Relaxed structures: F-43m AlP(110) on Fm-3m Li2S(110)

2 cells of AlP(110) on 2 of Li2S(110), with [1-12] along [1-1-2]; the film is strained by +3.6% and +3.6% in the plane and −1.7% along its normal. The learned potential PET-MAD placed the film on the substrate, for up to three pairs of terminations. DFT then relaxed up to 6 Å on each side of the interface, with the rest of the substrate held and the rest of the film rigid, and the same atoms of each slab alone.

The interface (20 Al, 36 Li, 20 P and 18 S atoms), relaxed in r2SCAN+rVV10:
94
Lattice="4.0021 5.6598 0 -4.0021 5.6598 0 0 0 50.4" pbc="T T F"
S -3.998 5.66 7.648
S 0.004 5.66 7.648
Li -1.998 4.395 7.712
Li 2.004 4.395 7.712
Li -1.999 6.924 7.718
Li 2.003 6.924 7.718
Li 0 1.399 9.619
S -2 2.831 9.577
Li 0 4.262 9.62
Li 0 7.059 9.619
S -2 8.49 9.577
Li 0 9.922 9.62
Li -1.999 4.248 11.607
Li 2.003 4.248 11.607
S -4.001 5.66 11.626
S 0.001 5.66 11.626
Li -2.001 7.073 11.608
Li 2.001 7.073 11.608
Li 0 1.415 13.599
S -2.001 2.83 13.599
S 2.001 2.83 13.599
Li 0 4.245 13.599
Li 0 7.075 13.599
Li 0 9.905 13.599
S 0 0 15.6
Li -2.001 4.245 15.6
Li 2.001 4.245 15.6
S 0 5.66 15.6
Li -2.001 7.075 15.6
Li 2.001 7.075 15.6
Li 0 1.415 17.601
S -2.001 2.83 17.601
S 2.001 2.83 17.601
Li 0 4.245 17.601
Li 0 7.075 17.601
Li 0 9.905 17.601
S 0 0 19.6
Li -2.001 4.245 19.592
Li 2.001 4.245 19.592
S 0 5.66 19.6
Li -2.001 7.072 19.595
Li 2.001 7.072 19.595
Li 0 1.433 21.604
Li 0 4.219 21.567
Li 0 7.093 21.604
S -2.001 8.48 21.572
S 2.001 8.481 21.572
Li -0.001 9.879 21.567
Li -2.002 4.332 23.432
Li 2.001 4.332 23.432
S 0 0.024 23.59
S 0 5.684 23.59
Li -2.002 7.203 23.809
Li 2 7.203 23.809
P -2.002 3.285 25.608
P 2 3.285 25.609
Al -0.001 4.594 25.694
Al -0.001 10.254 25.694
P -0.002 0.506 27.473
P 0 6.166 27.472
Al -2.002 7.53 27.491
Al 2 7.531 27.493
P -2.001 3.322 29.386
P 2 3.32 29.384
Al 0 4.702 29.376
Al -0.001 10.361 29.377
P -0.001 0.49 31.278
P -0.001 6.149 31.278
Al -2.002 7.53 31.277
Al 2 7.53 31.277
P -2.002 3.319 33.177
P 2 3.32 33.177
Al -0.001 4.7 33.176
Al -0.001 10.36 33.176
P -0.001 0.49 35.076
P -0.001 6.149 35.076
Al -2.002 7.53 35.075
Al 2 7.53 35.075
P -2.002 3.319 36.975
P 2 3.32 36.975
Al -0.001 4.7 36.974
Al -0.001 10.36 36.974
P -0.001 0.468 38.882
P -0.001 6.128 38.882
Al -2 7.52 38.855
Al 2.002 7.52 38.855
P -2.004 3.329 40.773
P 1.998 3.329 40.773
Al -0.001 4.699 40.837
Al -0.001 10.359 40.837
Al -2.004 7.133 42.21
Al 1.998 7.133 42.21
P -0.003 0.392 42.781
P -0.003 6.052 42.781

The strained slab of F-43m AlP(110) alone (20 Al and 20 P atoms), relaxed in r2SCAN+rVV10:
40
Lattice="4.0021 5.6598 0 -4.0021 5.6598 0 0 0 30.72" pbc="T T F"
P -2.007 3.221 6.704
P 1.994 3.22 6.705
Al -0.006 4.304 7.277
Al -0.006 9.963 7.275
Al -2.002 7.531 8.65
Al 2 7.532 8.649
P -0.002 0.5 8.712
P -0.002 6.161 8.713
P -2.002 3.301 10.604
P 2 3.301 10.605
Al 0 4.695 10.633
Al 0 10.353 10.633
P -0.001 0.494 12.513
P -0.001 6.154 12.513
Al -2.002 7.535 12.512
Al 2 7.535 12.512
P -2.002 3.324 14.412
P 2 3.324 14.412
Al -0.001 4.705 14.411
Al -0.001 10.365 14.411
P -0.001 0.494 16.311
P -0.001 6.154 16.311
Al -2.002 7.535 16.31
Al 2 7.535 16.31
P -2.002 3.324 18.21
P 2 3.324 18.21
Al -0.001 4.705 18.209
Al -0.001 10.365 18.209
P -0.001 0.473 20.117
P -0.001 6.132 20.117
Al -2.001 7.524 20.09
Al 2.001 7.524 20.09
P -2.004 3.333 22.008
P 1.998 3.333 22.008
Al -0.001 4.703 22.072
Al -0.001 10.363 22.072
Al -2.005 7.137 23.445
Al 1.997 7.137 23.445
P -0.004 0.396 24.016
P -0.004 6.056 24.016
